Relaxed surfaces of SSc4O6H2 (R-3m)

Miller indices refer to the conventional cell with roughly a = 3.5 Å, c = 41.6 Å. A slab's termination, or an adsorbate's site, needn't be the most stable one. Unless it was free, the lattice is the bulk crystal's, which may come from another functional.

A (0001) slab (2 H, 6 O, 1 S and 4 Sc atoms), relaxed in r2SCAN+rVV10:
13
Lattice="3.4552 0 0 -1.7276 2.9923 0 0 0 28.336" pbc="T T F"
H 0 0 7.459
O 0 0 8.417
Sc 0 1.995 9.649
O 1.728 0.997 10.206
O 0 1.995 11.819
Sc 1.728 0.997 12.367
S 0 0 14.168
Sc 0 1.995 15.969
O 1.728 0.997 16.517
O 0 1.995 18.13
Sc 1.728 0.997 18.687
O 0 0 19.919
H 0 0 20.877

A (0001) slab (4 H, 12 O, 2 S and 8 Sc atoms), relaxed in r2SCAN+rVV10 with the first 14 atoms held:
26
Lattice="3.4552 0 0 -1.7276 2.9923 0 0 0 42.213" pbc="T T F"
S 0 0 14.168
Sc 0 1.995 15.961
O 1.728 0.997 16.507
O 0 1.995 18.117
Sc 1.728 0.997 18.672
O 0 0 19.91
H 0 0 20.886
H 0 1.995 21.327
O 0 1.995 22.304
Sc 1.728 0.997 23.541
O 0 0 24.096
O 1.728 0.997 25.706
Sc 0 0 26.252
S 0 1.995 28.045
H 0 0 7.459
O 0 0 8.417
Sc 0 1.995 9.649
O 1.728 0.997 10.206
O 0 1.995 11.819
Sc 1.728 0.997 12.367
Sc 1.728 0.997 29.846
O 0 0 30.394
O 1.728 0.997 32.007
Sc 0 0 32.564
O 0 1.995 33.796
H 0 1.995 34.754
